Relaxed structures from a DFT study of these cases:
- a 2-atom Pt cluster on Ta(110)
- a single Pt adatom on Ta(110)
- a 3-atom Pt cluster on Ta(110)
- a 4-atom Pt cluster on Ta(110)
- a 5-atom Pt cluster on Ta(110)
- a 6-atom Pt cluster on Ta(110)

They can include metastable forms and reference structures, such as a clean host or a free molecule. Learned potentials proposed many of the starting structures, and made any amorphous part.

A slab (Pt3Ta96), relaxed in RPBE with the first 48 atoms held:
99
Lattice="11.5673 -8.1793 0 7.7115 10.9058 0 0 0 25.8483" pbc="T T F"
Ta 7.712 -5.453 2.027
Ta 10.603 -5.452 2.027
Ta 3.856 -2.727 2.027
Ta 6.748 -2.727 2.027
Ta 9.64 -2.727 2.027
Ta 12.531 -2.727 2.027
Ta 0 0 2.027
Ta 2.892 0 2.027
Ta 5.784 0 2.027
Ta 8.676 0 2.027
Ta 11.567 0 2.027
Ta 14.459 0 2.027
Ta 1.928 2.727 2.027
Ta 4.82 2.727 2.027
Ta 7.712 2.727 2.027
Ta 10.603 2.727 2.027
Ta 13.495 2.727 2.027
Ta 16.387 2.727 2.027
Ta 3.856 5.452 2.027
Ta 6.748 5.452 2.027
Ta 9.64 5.452 2.027
Ta 12.531 5.452 2.027
Ta 5.784 8.179 2.027
Ta 8.676 8.179 2.027
Ta 9.64 -6.816 4.388
Ta 5.784 -4.09 4.388
Ta 8.676 -4.09 4.388
Ta 11.567 -4.09 4.388
Ta 1.928 -1.363 4.388
Ta 4.82 -1.363 4.388
Ta 7.712 -1.363 4.388
Ta 10.603 -1.363 4.388
Ta 13.495 -1.363 4.388
Ta 0.964 1.363 4.388
Ta 3.856 1.363 4.388
Ta 6.748 1.363 4.388
Ta 9.64 1.363 4.388
Ta 12.531 1.363 4.388
Ta 15.423 1.363 4.388
Ta 2.892 4.09 4.388
Ta 5.784 4.09 4.388
Ta 8.676 4.09 4.388
Ta 11.567 4.09 4.388
Ta 14.459 4.09 4.388
Ta 4.82 6.816 4.388
Ta 7.712 6.816 4.388
Ta 10.603 6.816 4.388
Ta 6.748 9.542 4.388
Ta 7.722 -5.445 6.741
Ta 6.727 -2.737 6.719
Ta 15.413 -2.734 6.74
Ta 14.456 -0.004 6.734
Ta 17.342 0.001 6.722
Ta 4.841 2.737 6.718
Ta 7.735 2.743 6.709
Ta 10.627 2.746 6.687
Ta 13.504 2.726 6.722
Ta 16.39 2.731 6.734
Ta 6.742 5.45 6.729
Ta 9.639 5.453 6.719
Ta 12.537 5.457 6.73
Ta 8.652 8.16 6.687
Ta 11.544 8.163 6.709
Ta 10.613 -5.451 6.753
Ta 9.633 -2.721 6.759
Ta 12.521 -2.729 6.753
Ta 0.009 0.006 6.76
Ta 2.899 0.001 6.756
Ta 5.784 0 6.766
Ta 8.669 -0.001 6.756
Ta 11.559 -0.006 6.76
Ta 1.935 2.72 6.759
Ta 9.64 -6.813 8.992
Ta 5.803 -4.089 8.994
Ta 8.703 -4.09 9.01
Ta 11.568 -4.09 9.016
Ta 14.433 -4.09 9.01
Ta 13.495 -1.366 8.992
Ta 16.387 -1.353 8.973
Ta 9.732 1.439 9.007
Ta 12.578 1.362 8.995
Ta 15.423 1.363 8.988
Ta 18.268 1.365 8.995
Ta 5.764 4.089 8.994
Ta 8.67 4.113 8.983
Ta 11.571 4.081 8.971
Ta 14.459 4.08 8.973
Ta 7.708 6.825 8.971
Ta 10.608 6.794 8.983
Ta 9.546 9.467 9.006
Ta 4.712 -1.422 9.061
Ta 7.627 -1.423 9.064
Ta 10.557 -1.35 9.092
Ta 1.011 1.349 9.092
Ta 3.942 1.423 9.064
Ta 6.855 1.423 9.062
Pt 2.821 -0.01 10.905
Pt 8.754 0.006 10.906
Pt 5.79 -0.004 10.96

A slab (Pt3Ta96), relaxed in PBEsol with the first 48 atoms held:
99
Lattice="11.3674 -8.038 0 7.5783 10.7173 0 0 0 25.4016" pbc="T T F"
Ta 7.579 -5.358 1.992
Ta 10.42 -5.358 1.992
Ta 3.789 -2.68 1.992
Ta 6.631 -2.68 1.992
Ta 9.473 -2.68 1.992
Ta 12.314 -2.68 1.992
Ta 0 0 1.992
Ta 2.842 0 1.992
Ta 5.684 0 1.992
Ta 8.526 0 1.992
Ta 11.367 0 1.992
Ta 14.209 0 1.992
Ta 1.895 2.68 1.992
Ta 4.737 2.68 1.992
Ta 7.579 2.68 1.992
Ta 10.42 2.68 1.992
Ta 13.262 2.68 1.992
Ta 16.104 2.68 1.992
Ta 3.789 5.358 1.992
Ta 6.631 5.358 1.992
Ta 9.473 5.358 1.992
Ta 12.314 5.358 1.992
Ta 5.684 8.038 1.992
Ta 8.526 8.038 1.992
Ta 9.473 -6.698 4.312
Ta 5.684 -4.019 4.312
Ta 8.526 -4.019 4.312
Ta 11.367 -4.019 4.312
Ta 1.895 -1.34 4.312
Ta 4.737 -1.34 4.312
Ta 7.579 -1.34 4.312
Ta 10.42 -1.34 4.312
Ta 13.262 -1.34 4.312
Ta 0.947 1.34 4.312
Ta 3.789 1.34 4.312
Ta 6.631 1.34 4.312
Ta 9.473 1.34 4.312
Ta 12.314 1.34 4.312
Ta 15.156 1.34 4.312
Ta 2.842 4.019 4.312
Ta 5.684 4.019 4.312
Ta 8.526 4.019 4.312
Ta 11.367 4.019 4.312
Ta 14.209 4.019 4.312
Ta 4.737 6.698 4.312
Ta 7.579 6.698 4.312
Ta 10.42 6.698 4.312
Ta 6.631 9.378 4.312
Ta 7.592 -5.352 6.621
Ta 10.432 -5.357 6.635
Ta 6.611 -2.693 6.6
Ta 9.467 -2.674 6.643
Ta 12.303 -2.682 6.636
Ta 15.143 -2.686 6.621
Ta 0.009 0.007 6.641
Ta 2.848 0.002 6.639
Ta 5.685 0 6.644
Ta 8.521 -0.002 6.638
Ta 11.359 -0.008 6.642
Ta 14.205 -0.004 6.615
Ta 17.042 0.002 6.603
Ta 1.901 2.674 6.643
Ta 4.757 2.692 6.6
Ta 7.601 2.698 6.589
Ta 10.445 2.698 6.57
Ta 13.271 2.678 6.603
Ta 16.107 2.684 6.614
Ta 6.623 5.356 6.609
Ta 9.473 5.359 6.6
Ta 12.322 5.362 6.609
Ta 8.501 8.02 6.571
Ta 11.345 8.02 6.588
Ta 9.479 -6.696 8.843
Ta 5.707 -4.028 8.847
Ta 13.256 -1.342 8.843
Ta 16.099 -1.33 8.822
Ta 12.356 1.335 8.847
Ta 15.156 1.34 8.839
Ta 17.956 1.345 8.847
Ta 5.661 4.026 8.846
Ta 8.521 4.044 8.832
Ta 11.377 4.016 8.822
Ta 14.213 4.009 8.822
Ta 7.567 6.703 8.821
Ta 10.425 6.675 8.833
Ta 8.559 -4.023 8.865
Ta 11.369 -4.022 8.867
Ta 14.178 -4.016 8.864
Ta 4.629 -1.409 8.899
Ta 7.493 -1.408 8.91
Ta 10.366 -1.319 8.949
Ta 1.004 1.314 8.945
Ta 3.875 1.408 8.91
Ta 6.739 1.408 8.899
Ta 9.568 1.42 8.853
Ta 9.376 9.299 8.854
Pt 2.867 -0.066 10.713
Pt 8.536 0.045 10.714
Pt 5.703 -0.012 10.762

A slab (Pt4Ta96), relaxed in r2SCAN+rVV10 with the first 48 atoms held:
100
Lattice="11.4114 -8.0691 0 7.6076 10.7588 0 0 0 25.5" pbc="T T F"
Ta 7.608 -5.379 2
Ta 10.46 -5.379 2
Ta 3.804 -2.69 2
Ta 6.657 -2.69 2
Ta 9.51 -2.69 2
Ta 12.362 -2.69 2
Ta 0 0 2
Ta 2.853 0 2
Ta 5.706 0 2
Ta 8.559 0 2
Ta 11.411 0 2
Ta 14.264 0 2
Ta 1.902 2.69 2
Ta 4.755 2.69 2
Ta 7.608 2.69 2
Ta 10.46 2.69 2
Ta 13.313 2.69 2
Ta 16.166 2.69 2
Ta 3.804 5.379 2
Ta 6.657 5.379 2
Ta 9.51 5.379 2
Ta 12.362 5.379 2
Ta 5.706 8.069 2
Ta 8.559 8.069 2
Ta 9.51 -6.724 4.329
Ta 5.706 -4.035 4.329
Ta 8.559 -4.035 4.329
Ta 11.411 -4.035 4.329
Ta 1.902 -1.345 4.329
Ta 4.755 -1.345 4.329
Ta 7.608 -1.345 4.329
Ta 10.46 -1.345 4.329
Ta 13.313 -1.345 4.329
Ta 0.951 1.345 4.329
Ta 3.804 1.345 4.329
Ta 6.657 1.345 4.329
Ta 9.51 1.345 4.329
Ta 12.362 1.345 4.329
Ta 15.215 1.345 4.329
Ta 2.853 4.035 4.329
Ta 5.706 4.035 4.329
Ta 8.559 4.035 4.329
Ta 11.411 4.035 4.329
Ta 14.264 4.035 4.329
Ta 4.755 6.724 4.329
Ta 7.608 6.724 4.329
Ta 10.46 6.724 4.329
Ta 6.657 9.414 4.329
Ta 7.621 -5.375 6.644
Ta 6.63 -2.706 6.621
Ta 9.488 -2.71 6.629
Ta 17.107 -0.002 6.638
Ta 4.777 2.709 6.629
Ta 7.635 2.706 6.621
Ta 10.484 2.705 6.613
Ta 13.338 2.71 6.597
Ta 16.178 2.692 6.638
Ta 6.644 5.375 6.644
Ta 9.505 5.373 6.633
Ta 12.367 5.385 6.634
Ta 8.535 8.048 6.596
Ta 11.389 8.053 6.613
Ta 10.478 -5.378 6.655
Ta 12.349 -2.69 6.671
Ta 15.198 -2.691 6.654
Ta 0.01 0.005 6.664
Ta 2.859 0.005 6.665
Ta 5.709 0.004 6.675
Ta 8.556 -0.004 6.674
Ta 11.407 -0.006 6.665
Ta 14.256 -0.006 6.664
Ta 1.915 2.689 6.67
Ta 9.524 -6.718 8.876
Ta 11.434 -4.059 8.916
Ta 5.728 -4.042 8.889
Ta 8.583 -4.043 8.901
Ta 14.243 -4.011 8.915
Ta 4.648 -1.411 8.932
Ta 10.378 -1.419 8.938
Ta 16.152 -1.351 8.875
Ta 15.255 1.337 8.891
Ta 3.888 1.419 8.938
Ta 9.618 1.41 8.932
Ta 12.456 1.429 8.893
Ta 18.03 1.352 8.891
Ta 5.681 4.043 8.9
Ta 8.538 4.04 8.889
Ta 14.265 4.019 8.856
Ta 11.399 4.058 8.872
Ta 7.609 6.739 8.855
Ta 10.475 6.699 8.872
Ta 9.418 9.328 8.892
Ta 7.498 -1.422 8.95
Ta 13.253 -1.316 8.978
Ta 1.012 1.315 8.979
Ta 6.768 1.422 8.951
Pt 2.879 -0.061 10.745
Pt 11.379 0.063 10.745
Pt 5.731 -0.007 10.809
Pt 8.526 0.011 10.809

A slab (Pt4Ta96), relaxed in RPBE with the first 48 atoms held:
100
Lattice="11.5673 -8.1793 0 7.7115 10.9058 0 0 0 25.8483" pbc="T T F"
Ta 7.712 -5.453 2.027
Ta 10.603 -5.452 2.027
Ta 3.856 -2.727 2.027
Ta 6.748 -2.727 2.027
Ta 9.64 -2.727 2.027
Ta 12.531 -2.727 2.027
Ta 0 0 2.027
Ta 2.892 0 2.027
Ta 5.784 0 2.027
Ta 8.676 0 2.027
Ta 11.567 0 2.027
Ta 14.459 0 2.027
Ta 1.928 2.727 2.027
Ta 4.82 2.727 2.027
Ta 7.712 2.727 2.027
Ta 10.603 2.727 2.027
Ta 13.495 2.727 2.027
Ta 16.387 2.727 2.027
Ta 3.856 5.452 2.027
Ta 6.748 5.452 2.027
Ta 9.64 5.452 2.027
Ta 12.531 5.452 2.027
Ta 5.784 8.179 2.027
Ta 8.676 8.179 2.027
Ta 9.64 -6.816 4.388
Ta 5.784 -4.09 4.388
Ta 8.676 -4.09 4.388
Ta 11.567 -4.09 4.388
Ta 1.928 -1.363 4.388
Ta 4.82 -1.363 4.388
Ta 7.712 -1.363 4.388
Ta 10.603 -1.363 4.388
Ta 13.495 -1.363 4.388
Ta 0.964 1.363 4.388
Ta 3.856 1.363 4.388
Ta 6.748 1.363 4.388
Ta 9.64 1.363 4.388
Ta 12.531 1.363 4.388
Ta 15.423 1.363 4.388
Ta 2.892 4.09 4.388
Ta 5.784 4.09 4.388
Ta 8.676 4.09 4.388
Ta 11.567 4.09 4.388
Ta 14.459 4.09 4.388
Ta 4.82 6.816 4.388
Ta 7.712 6.816 4.388
Ta 10.603 6.816 4.388
Ta 6.748 9.542 4.388
Ta 10.619 -5.451 6.746
Ta 7.722 -5.447 6.735
Ta 6.72 -2.739 6.712
Ta 9.617 -2.742 6.721
Ta 15.408 -2.728 6.746
Ta 17.34 -0.003 6.73
Ta 4.842 2.742 6.721
Ta 7.739 2.739 6.712
Ta 10.628 2.74 6.705
Ta 13.52 2.748 6.687
Ta 16.398 2.729 6.729
Ta 6.737 5.447 6.735
Ta 9.636 5.446 6.725
Ta 12.534 5.46 6.725
Ta 8.651 8.158 6.687
Ta 11.543 8.166 6.705
Ta 12.519 -2.725 6.762
Ta 0.01 0.005 6.755
Ta 2.898 0.005 6.759
Ta 5.786 0.004 6.77
Ta 8.673 -0.004 6.77
Ta 11.561 -0.005 6.759
Ta 14.449 -0.005 6.755
Ta 1.94 2.725 6.762
Ta 9.654 -6.81 8.985
Ta 5.8 -4.086 8.993
Ta 8.696 -4.089 9.004
Ta 11.586 -4.11 9.018
Ta 14.441 -4.069 9.018
Ta 16.372 -1.369 8.985
Ta 12.625 1.444 9.01
Ta 15.461 1.358 8.997
Ta 18.277 1.369 8.997
Ta 5.763 4.089 9.004
Ta 8.659 4.086 8.993
Ta 11.559 4.109 8.979
Ta 14.458 4.076 8.966
Ta 7.713 6.829 8.966
Ta 10.612 6.797 8.979
Ta 9.546 9.462 9.01
Ta 4.707 -1.42 9.059
Ta 7.596 -1.433 9.074
Ta 10.519 -1.431 9.062
Ta 13.439 -1.336 9.089
Ta 1.019 1.337 9.089
Ta 3.94 1.431 9.062
Ta 6.863 1.433 9.074
Ta 9.753 1.42 9.059
Pt 2.87 -0.036 10.903
Pt 11.585 0.039 10.903
Pt 5.799 -0.001 10.966
Pt 8.655 0.003 10.966

A slab (Pt4Ta96), relaxed in PBEsol with the first 48 atoms held:
100
Lattice="11.3674 -8.038 0 7.5783 10.7173 0 0 0 25.4016" pbc="T T F"
Ta 7.579 -5.358 1.992
Ta 10.42 -5.358 1.992
Ta 3.789 -2.68 1.992
Ta 6.631 -2.68 1.992
Ta 9.473 -2.68 1.992
Ta 12.314 -2.68 1.992
Ta 0 0 1.992
Ta 2.842 0 1.992
Ta 5.684 0 1.992
Ta 8.526 0 1.992
Ta 11.367 0 1.992
Ta 14.209 0 1.992
Ta 1.895 2.68 1.992
Ta 4.737 2.68 1.992
Ta 7.579 2.68 1.992
Ta 10.42 2.68 1.992
Ta 13.262 2.68 1.992
Ta 16.104 2.68 1.992
Ta 3.789 5.358 1.992
Ta 6.631 5.358 1.992
Ta 9.473 5.358 1.992
Ta 12.314 5.358 1.992
Ta 5.684 8.038 1.992
Ta 8.526 8.038 1.992
Ta 9.473 -6.698 4.312
Ta 5.684 -4.019 4.312
Ta 8.526 -4.019 4.312
Ta 11.367 -4.019 4.312
Ta 1.895 -1.34 4.312
Ta 4.737 -1.34 4.312
Ta 7.579 -1.34 4.312
Ta 10.42 -1.34 4.312
Ta 13.262 -1.34 4.312
Ta 0.947 1.34 4.312
Ta 3.789 1.34 4.312
Ta 6.631 1.34 4.312
Ta 9.473 1.34 4.312
Ta 12.314 1.34 4.312
Ta 15.156 1.34 4.312
Ta 2.842 4.019 4.312
Ta 5.684 4.019 4.312
Ta 8.526 4.019 4.312
Ta 11.367 4.019 4.312
Ta 14.209 4.019 4.312
Ta 4.737 6.698 4.312
Ta 7.579 6.698 4.312
Ta 10.42 6.698 4.312
Ta 6.631 9.378 4.312
Ta 7.591 -5.354 6.615
Ta 10.438 -5.357 6.627
Ta 6.606 -2.694 6.594
Ta 9.452 -2.698 6.602
Ta 12.302 -2.678 6.644
Ta 15.139 -2.681 6.627
Ta 0.011 0.006 6.635
Ta 2.848 0.006 6.641
Ta 11.362 -0.006 6.641
Ta 14.199 -0.007 6.635
Ta 17.039 -0.002 6.61
Ta 1.907 2.678 6.644
Ta 4.758 2.698 6.602
Ta 7.604 2.694 6.594
Ta 10.442 2.693 6.586
Ta 13.287 2.699 6.571
Ta 16.116 2.681 6.61
Ta 6.619 5.354 6.614
Ta 9.469 5.353 6.605
Ta 12.319 5.364 6.605
Ta 8.501 8.018 6.571
Ta 11.346 8.024 6.585
Ta 5.687 0.003 6.652
Ta 8.522 -0.003 6.652
Ta 9.494 -6.693 8.834
Ta 5.701 -4.024 8.845
Ta 16.083 -1.344 8.834
Ta 15.192 1.333 8.847
Ta 17.964 1.346 8.847
Ta 8.509 4.024 8.845
Ta 11.361 4.042 8.829
Ta 14.217 4.009 8.816
Ta 7.572 6.708 8.816
Ta 10.427 6.675 8.829
Ta 8.547 -4.026 8.856
Ta 11.39 -4.041 8.873
Ta 14.186 -3.997 8.871
Ta 4.626 -1.406 8.902
Ta 7.46 -1.415 8.919
Ta 10.329 -1.415 8.907
Ta 13.193 -1.307 8.945
Ta 1.015 1.307 8.945
Ta 3.88 1.414 8.909
Ta 6.748 1.416 8.92
Ta 9.584 1.405 8.903
Ta 12.409 1.421 8.857
Ta 5.661 4.027 8.855
Ta 9.38 9.295 8.857
Pt 2.889 -0.071 10.713
Pt 11.312 0.074 10.71
Pt 5.713 -0.009 10.777
Pt 8.486 0.012 10.777

A slab (Pt5Ta96), relaxed in r2SCAN+rVV10 with the first 48 atoms held:
101
Lattice="11.4114 -8.0691 0 7.6076 10.7588 0 0 0 25.5" pbc="T T F"
Ta 7.608 -5.379 2
Ta 10.46 -5.379 2
Ta 3.804 -2.69 2
Ta 6.657 -2.69 2
Ta 9.51 -2.69 2
Ta 12.362 -2.69 2
Ta 0 0 2
Ta 2.853 0 2
Ta 5.706 0 2
Ta 8.559 0 2
Ta 11.411 0 2
Ta 14.264 0 2
Ta 1.902 2.69 2
Ta 4.755 2.69 2
Ta 7.608 2.69 2
Ta 10.46 2.69 2
Ta 13.313 2.69 2
Ta 16.166 2.69 2
Ta 3.804 5.379 2
Ta 6.657 5.379 2
Ta 9.51 5.379 2
Ta 12.362 5.379 2
Ta 5.706 8.069 2
Ta 8.559 8.069 2
Ta 9.51 -6.724 4.329
Ta 5.706 -4.035 4.329
Ta 8.559 -4.035 4.329
Ta 11.411 -4.035 4.329
Ta 1.902 -1.345 4.329
Ta 4.755 -1.345 4.329
Ta 7.608 -1.345 4.329
Ta 10.46 -1.345 4.329
Ta 13.313 -1.345 4.329
Ta 0.951 1.345 4.329
Ta 3.804 1.345 4.329
Ta 6.657 1.345 4.329
Ta 9.51 1.345 4.329
Ta 12.362 1.345 4.329
Ta 15.215 1.345 4.329
Ta 2.853 4.035 4.329
Ta 5.706 4.035 4.329
Ta 8.559 4.035 4.329
Ta 11.411 4.035 4.329
Ta 14.264 4.035 4.329
Ta 4.755 6.724 4.329
Ta 7.608 6.724 4.329
Ta 10.46 6.724 4.329
Ta 6.657 9.414 4.329
Ta 13.324 -5.353 6.613
Ta 3.816 -2.658 6.625
Ta 6.664 -2.706 6.649
Ta 12.376 -2.657 6.606
Ta 15.219 -2.678 6.64
Ta 2.858 0.029 6.616
Ta 5.704 -0.012 6.64
Ta 8.547 -0.034 6.606
Ta 14.259 0.016 6.648
Ta 4.756 2.69 6.637
Ta 7.599 2.662 6.613
Ta 16.153 2.657 6.633
Ta 6.653 5.35 6.616
Ta 12.377 5.413 6.633
Ta 5.694 8.036 6.625
Ta 10.46 -5.387 6.662
Ta 9.515 -2.707 6.66
Ta 11.408 0.016 6.66
Ta 10.462 2.696 6.661
Ta 13.305 2.708 6.664
Ta 9.515 5.384 6.677
Ta 15.225 5.361 6.664
Ta 8.559 8.068 6.683
Ta 7.603 10.753 6.677
Ta 12.395 -6.606 8.935
Ta 5.738 -4.04 8.908
Ta 11.461 -3.93 8.898
Ta 4.771 -1.364 8.901
Ta 7.612 -1.362 8.868
Ta 10.462 -1.346 8.91
Ta 13.312 -1.328 8.868
Ta 16.153 -1.327 8.9
Ta 9.463 1.238 8.898
Ta 3.821 1.322 8.886
Ta 6.636 1.356 8.868
Ta 15.186 1.351 8.907
Ta 8.53 3.913 8.936
Ta 17.085 3.931 8.938
Ta 2.877 4.021 8.868
Ta 14.265 4.035 8.923
Ta 5.693 4.056 8.886
Ta 11.445 4.138 8.937
Ta 10.501 6.855 8.949
Ta 6.62 9.283 8.948
Ta 8.616 -4.094 8.971
Ta 1.939 -1.212 8.953
Ta 12.307 1.403 8.973
Ta 7.574 6.59 8.953
Pt 10.554 -5.416 10.756
Pt 10.372 2.722 10.755
Pt 9.468 5.433 10.809
Pt 8.56 8.069 10.816
Pt 7.653 10.704 10.809

A slab (Pt5Ta96), relaxed in RPBE with the first 48 atoms held:
101
Lattice="11.5673 -8.1793 0 7.7115 10.9058 0 0 0 25.8483" pbc="T T F"
Ta 7.712 -5.453 2.027
Ta 10.603 -5.452 2.027
Ta 3.856 -2.727 2.027
Ta 6.748 -2.727 2.027
Ta 9.64 -2.727 2.027
Ta 12.531 -2.727 2.027
Ta 0 0 2.027
Ta 2.892 0 2.027
Ta 5.784 0 2.027
Ta 8.676 0 2.027
Ta 11.567 0 2.027
Ta 14.459 0 2.027
Ta 1.928 2.727 2.027
Ta 4.82 2.727 2.027
Ta 7.712 2.727 2.027
Ta 10.603 2.727 2.027
Ta 13.495 2.727 2.027
Ta 16.387 2.727 2.027
Ta 3.856 5.452 2.027
Ta 6.748 5.452 2.027
Ta 9.64 5.452 2.027
Ta 12.531 5.452 2.027
Ta 5.784 8.179 2.027
Ta 8.676 8.179 2.027
Ta 9.64 -6.816 4.388
Ta 5.784 -4.09 4.388
Ta 8.676 -4.09 4.388
Ta 11.567 -4.09 4.388
Ta 1.928 -1.363 4.388
Ta 4.82 -1.363 4.388
Ta 7.712 -1.363 4.388
Ta 10.603 -1.363 4.388
Ta 13.495 -1.363 4.388
Ta 0.964 1.363 4.388
Ta 3.856 1.363 4.388
Ta 6.748 1.363 4.388
Ta 9.64 1.363 4.388
Ta 12.531 1.363 4.388
Ta 15.423 1.363 4.388
Ta 2.892 4.09 4.388
Ta 5.784 4.09 4.388
Ta 8.676 4.09 4.388
Ta 11.567 4.09 4.388
Ta 14.459 4.09 4.388
Ta 4.82 6.816 4.388
Ta 7.712 6.816 4.388
Ta 10.603 6.816 4.388
Ta 6.748 9.542 4.388
Ta 13.502 -5.424 6.705
Ta 3.863 -2.694 6.715
Ta 6.752 -2.741 6.739
Ta 9.644 -2.745 6.75
Ta 12.545 -2.692 6.696
Ta 15.428 -2.716 6.73
Ta 2.893 0.03 6.707
Ta 5.778 -0.01 6.73
Ta 8.662 -0.035 6.696
Ta 11.563 0.018 6.75
Ta 14.455 0.015 6.739
Ta 4.82 2.727 6.728
Ta 7.705 2.698 6.705
Ta 16.376 2.694 6.724
Ta 6.747 5.423 6.707
Ta 12.543 5.485 6.724
Ta 5.776 8.147 6.715
Ta 10.603 -5.461 6.755
Ta 10.604 2.735 6.755
Ta 13.486 2.743 6.755
Ta 15.432 5.436 6.755
Ta 9.645 5.458 6.772
Ta 8.675 8.179 6.776
Ta 7.706 10.9 6.772
Ta 5.809 -4.096 9.009
Ta 11.613 -3.986 9.012
Ta 4.825 -1.38 9.002
Ta 7.715 -1.38 8.975
Ta 10.603 -1.363 9.01
Ta 13.492 -1.346 8.975
Ta 16.382 -1.346 9.002
Ta 3.86 1.344 8.989
Ta 9.594 1.259 9.012
Ta 6.728 1.371 8.974
Ta 15.398 1.37 9.009
Ta 2.911 4.081 8.974
Ta 5.78 4.109 8.989
Ta 14.459 4.09 9.023
Ta 12.553 -6.692 9.06
Ta 8.728 -4.147 9.081
Ta 1.954 -1.224 9.074
Ta 12.479 1.42 9.081
Ta 8.653 3.965 9.06
Ta 17.324 3.986 9.061
Ta 11.594 4.193 9.061
Ta 7.685 6.677 9.074
Ta 10.637 6.949 9.07
Ta 6.714 9.409 9.07
Pt 10.665 -5.454 10.911
Pt 10.542 2.727 10.911
Pt 9.603 5.502 10.965
Pt 8.675 8.18 10.971
Pt 7.747 10.858 10.965

A slab (Pt5Ta96), relaxed in PBEsol with the first 48 atoms held:
101
Lattice="11.3674 -8.038 0 7.5783 10.7173 0 0 0 25.4016" pbc="T T F"
Ta 7.579 -5.358 1.992
Ta 10.42 -5.358 1.992
Ta 3.789 -2.68 1.992
Ta 6.631 -2.68 1.992
Ta 9.473 -2.68 1.992
Ta 12.314 -2.68 1.992
Ta 0 0 1.992
Ta 2.842 0 1.992
Ta 5.684 0 1.992
Ta 8.526 0 1.992
Ta 11.367 0 1.992
Ta 14.209 0 1.992
Ta 1.895 2.68 1.992
Ta 4.737 2.68 1.992
Ta 7.579 2.68 1.992
Ta 10.42 2.68 1.992
Ta 13.262 2.68 1.992
Ta 16.104 2.68 1.992
Ta 3.789 5.358 1.992
Ta 6.631 5.358 1.992
Ta 9.473 5.358 1.992
Ta 12.314 5.358 1.992
Ta 5.684 8.038 1.992
Ta 8.526 8.038 1.992
Ta 9.473 -6.698 4.312
Ta 5.684 -4.019 4.312
Ta 8.526 -4.019 4.312
Ta 11.367 -4.019 4.312
Ta 1.895 -1.34 4.312
Ta 4.737 -1.34 4.312
Ta 7.579 -1.34 4.312
Ta 10.42 -1.34 4.312
Ta 13.262 -1.34 4.312
Ta 0.947 1.34 4.312
Ta 3.789 1.34 4.312
Ta 6.631 1.34 4.312
Ta 9.473 1.34 4.312
Ta 12.314 1.34 4.312
Ta 15.156 1.34 4.312
Ta 2.842 4.019 4.312
Ta 5.684 4.019 4.312
Ta 8.526 4.019 4.312
Ta 11.367 4.019 4.312
Ta 14.209 4.019 4.312
Ta 4.737 6.698 4.312
Ta 7.579 6.698 4.312
Ta 10.42 6.698 4.312
Ta 6.631 9.378 4.312
Ta 10.419 -5.368 6.637
Ta 13.27 -5.332 6.585
Ta 6.636 -2.695 6.619
Ta 9.475 -2.699 6.629
Ta 15.158 -2.668 6.609
Ta 3.799 -2.647 6.597
Ta 12.325 -2.645 6.58
Ta 2.845 0.029 6.589
Ta 5.681 -0.011 6.609
Ta 8.514 -0.033 6.581
Ta 11.364 0.02 6.629
Ta 14.203 0.017 6.619
Ta 16.09 2.647 6.606
Ta 4.736 2.68 6.606
Ta 7.569 2.654 6.585
Ta 10.421 2.689 6.637
Ta 13.252 2.697 6.636
Ta 6.627 5.331 6.589
Ta 15.165 5.341 6.636
Ta 12.327 5.391 6.606
Ta 5.673 8.007 6.597
Ta 9.477 5.366 6.653
Ta 8.525 8.038 6.659
Ta 7.573 10.711 6.653
Ta 7.583 -1.366 8.825
Ta 13.256 -1.312 8.825
Ta 3.801 1.326 8.839
Ta 6.612 1.344 8.822
Ta 2.858 4.016 8.822
Ta 5.669 4.035 8.839
Ta 12.344 -6.572 8.904
Ta 8.588 -4.087 8.936
Ta 5.713 -4.024 8.861
Ta 11.411 -3.913 8.862
Ta 4.748 -1.353 8.851
Ta 10.419 -1.338 8.856
Ta 16.09 -1.325 8.851
Ta 1.924 -1.196 8.92
Ta 9.427 1.236 8.862
Ta 15.125 1.346 8.861
Ta 12.251 1.409 8.935
Ta 8.494 3.895 8.904
Ta 17.023 3.904 8.908
Ta 14.208 4.02 8.874
Ta 11.393 4.136 8.909
Ta 7.546 6.557 8.921
Ta 10.453 6.842 8.916
Ta 6.596 9.236 8.917
Pt 10.533 -5.415 10.723
Pt 10.306 2.737 10.724
Pt 9.424 5.421 10.777
Pt 8.526 8.038 10.781
Pt 7.628 10.656 10.777
